Relaxed surfaces of S (C2/c)

Miller indices refer to the conventional cell with roughly a = 4.4 Å, b = 15.5 Å, c = 4.3 Å, beta = 99.7°. A slab's termination, or an adsorbate's site, needn't be the most stable one. Unless it was free, the lattice is the bulk crystal's, which may come from another functional.

A (010) slab (S12), relaxed in r2SCAN+D4:
12
Lattice="4.3865 0 0 0.7967 4.4384 0 0 0 26.4773" pbc="T T F"
S 3.526 2.606 6.749
S 2.055 4.052 6.749
S 0.598 3.329 8.014
S 2.392 1.11 10.422
S 0.932 0.382 11.679
S 3.853 1.837 11.679
S 1.33 2.601 14.798
S 4.251 4.057 14.798
S 2.791 3.329 16.056
S 0.199 1.11 18.463
S 3.128 0.387 19.728
S 1.657 1.832 19.728

A (010) slab (S12), relaxed in r2SCAN+D4:
12
Lattice="4.3865 0 0 0.7967 4.4384 0 0 0 27.2211" pbc="T T F"
S 0.199 1.11 6.764
S 3.126 0.386 8.028
S 1.659 1.834 8.028
S 3.524 2.601 11.162
S 2.058 4.057 11.162
S 0.598 3.329 12.42
S 2.392 1.11 14.801
S 0.932 0.382 16.059
S 3.853 1.837 16.059
S 1.331 2.605 19.193
S 4.251 4.053 19.193
S 2.791 3.329 20.457

A (13-1) slab (S30), relaxed in r2SCAN+D4 with the first 12 atoms held:
30
Lattice="5.7084 0 0 -1.5706 9.4919 0 0 0 27.9113" pbc="T T F"
S 3.687 0.072 11.881
S 3.239 4.105 12.304
S 1.186 3.984 12.493
S 1.764 7.647 12.546
S -0.289 7.526 12.734
S 0.833 2.067 13.158
S -0.642 7.725 14.754
S 0.48 2.267 15.177
S 4.136 2.146 15.366
S 4.714 5.808 15.418
S 2.661 5.688 15.607
S 3.783 0.229 16.031
S 1.648 3.894 7.187
S 0.363 2.36 7.438
S 0.621 5.687 7.375
S 0.218 6.087 9.348
S 0.808 1.733 9.442
S -1.432 9.334 9.402
S 3.901 5.744 9.541
S 2.243 9.451 9.838
S 3.641 3.851 10.307
S 2.259 5.942 17.604
S 3.657 0.342 18.073
S 1.999 4.049 18.371
S 1.623 0.458 18.509
S -0.616 8.06 18.469
S -0.027 3.706 18.564
S -0.429 4.106 20.536
S -0.172 7.433 20.474
S 4.252 5.899 20.724
